Relaxed point defects in Sc2Zr3Si3 (P63/mcm)

Each is one defect in a periodic cell, named by the atoms that it adds and removes. Nearby atoms may have rearranged, and its site needn't be the most stable one. Unless it was free, the lattice is the bulk crystal's, which may come from another functional.

One Sc vacancy (Sc11Si18Zr18), relaxed in r2SCAN:
47
Lattice="3.963 -6.8641 5.6187 -7.926 0 5.6187 -3.963 -6.8641 -5.6187" pbc="T T T"
Si -1.575 -11.07 -1.375
Zr -2.975 -8.581 -1.382
Si -8.799 -6.872 -1.4
Zr -5.932 -6.861 -1.403
Zr -2.966 -5.133 -1.426
Si -1.561 -2.663 -1.445
Sc -7.881 -4.602 0
Sc 0 -4.525 0
Sc -7.926 -9.152 0.052
Zr -0.993 -12.014 1.382
Si -6.4 -11.044 1.445
Si -2.449 -9.558 1.375
Zr -4.964 -8.594 1.426
Zr -9.891 -6.866 1.426
Si -7.05 -6.885 1.445
Zr -1.982 -6.862 1.382
Si 0.873 -6.829 1.375
Zr -4.95 -5.16 1.403
Si -2.425 -4.184 1.4
Si -6.374 -2.672 1.4
Zr -0.982 -1.706 1.403
Sc 0 -9.152 2.604
Sc -3.963 -11.449 2.809
Sc -7.918 -4.571 2.809
Sc -0.008 -4.571 2.809
Sc -3.963 -2.288 2.809
Sc -7.926 -9.152 3.015
Zr -6.933 -12.014 4.236
Si -1.526 -11.044 4.174
Si -5.477 -9.558 4.244
Zr -2.962 -8.594 4.193
Zr -5.944 -6.862 4.236
Si -0.876 -6.885 4.174
Zr 1.965 -6.866 4.193
Si -8.799 -6.829 4.244
Zr -2.976 -5.16 4.216
Si -5.501 -4.184 4.219
Si -1.552 -2.672 4.219
Zr -6.944 -1.706 4.216
Sc 0 -9.152 5.567
Sc -0.045 -4.602 5.619
Si -6.35 -11.07 6.993
Zr -4.951 -8.581 7.001
Zr -1.994 -6.861 7.022
Si 0.873 -6.872 7.018
Zr -4.96 -5.133 7.045
Si -6.365 -2.663 7.064

One Zr vacancy (Sc12Si18Zr17), relaxed in r2SCAN:
47
Lattice="3.963 -6.8641 5.6187 -7.926 0 5.6187 -3.963 -6.8641 -5.6187" pbc="T T T"
Si -8.782 -6.864 -1.577
Si -1.546 -11.045 -1.408
Zr -2.976 -8.543 -1.391
Zr -5.933 -6.864 -1.396
Zr -2.976 -5.185 -1.391
Si -1.546 -2.683 -1.408
Sc -7.975 -9.061 -0.008
Sc -7.975 -4.668 -0.008
Zr -0.972 -12.079 1.404
Si -6.402 -11.029 1.39
Si -2.406 -9.556 1.402
Zr -4.938 -8.591 1.411
Si -6.961 -6.864 1.41
Si 0.856 -6.864 1.372
Zr -4.938 -5.137 1.411
Si -2.406 -4.172 1.402
Si -6.402 -2.699 1.39
Zr -0.972 -1.65 1.404
Zr -1.985 -6.864 1.465
Sc -3.962 -11.412 2.803
Sc 0.003 -9.175 2.816
Sc -7.949 -9.07 2.828
Sc -7.949 -4.658 2.828
Sc 0.003 -4.554 2.816
Sc -3.962 -2.316 2.803
Zr -6.956 -12.038 4.184
Si -1.548 -11.058 4.235
Si -5.507 -9.55 4.203
Zr -2.978 -8.596 4.225
Zr -5.918 -6.864 4.222
Si -0.891 -6.864 4.211
Zr 1.987 -6.864 4.191
Zr -2.978 -5.132 4.225
Si -5.507 -4.178 4.203
Si -1.548 -2.67 4.235
Zr -6.956 -1.69 4.184
Si -8.76 -6.864 4.389
Sc -7.908 -9.217 5.626
Sc 0.011 -9.14 5.613
Sc 0.011 -4.588 5.613
Sc -7.908 -4.511 5.626
Si -6.383 -11.092 7.047
Zr -4.969 -8.593 7.018
Zr -2.007 -6.864 6.96
Zr -4.969 -5.135 7.018
Si -6.383 -2.636 7.047
Si 0.829 -6.864 7.06

One Si vacancy (Sc12Si17Zr18, net moment 1 μB), relaxed in r2SCAN:
47
Lattice="3.963 -6.8641 5.6187 -7.926 0 5.6187 -3.963 -6.8641 -5.6187" pbc="T T T"
Zr -5.935 -6.864 -1.498
Si -1.545 -11.054 -1.406
Zr -2.97 -8.579 -1.41
Si -8.785 -6.864 -1.416
Zr -2.97 -5.149 -1.41
Si -1.545 -2.674 -1.406
Zr -0.985 -12.011 1.399
Si -6.387 -11.032 1.4
Si -2.443 -9.534 1.396
Zr -4.988 -8.532 1.403
Zr -9.875 -6.864 1.41
Zr -1.979 -6.864 1.397
Si 0.861 -6.864 1.421
Zr -4.988 -5.196 1.403
Si -2.443 -4.194 1.396
Si -6.387 -2.696 1.4
Zr -0.985 -1.718 1.399
Sc -3.967 -11.421 2.807
Sc -7.918 -9.156 2.826
Sc -0.007 -9.16 2.808
Sc -7.918 -4.572 2.826
Sc -0.007 -4.568 2.808
Sc -3.967 -2.307 2.807
Zr -6.936 -12.019 4.217
Si -1.548 -11.062 4.218
Si -5.509 -9.532 4.21
Zr -2.974 -8.574 4.212
Si -8.789 -6.864 4.23
Si -0.878 -6.864 4.202
Zr 1.975 -6.864 4.216
Zr -2.974 -5.154 4.212
Si -5.509 -4.196 4.21
Si -1.548 -2.666 4.218
Zr -6.936 -1.709 4.217
Zr -5.935 -6.864 4.302
Sc -3.958 -11.432 5.601
Sc -7.922 -9.17 5.62
Sc -0.012 -9.155 5.615
Sc -7.922 -4.558 5.62
Sc -0.012 -4.573 5.615
Sc -3.958 -2.297 5.601
Si -6.363 -11.062 7.029
Zr -4.952 -8.572 7.027
Zr -1.976 -6.864 7.022
Si 0.878 -6.864 7.007
Zr -4.952 -5.157 7.027
Si -6.363 -2.666 7.029
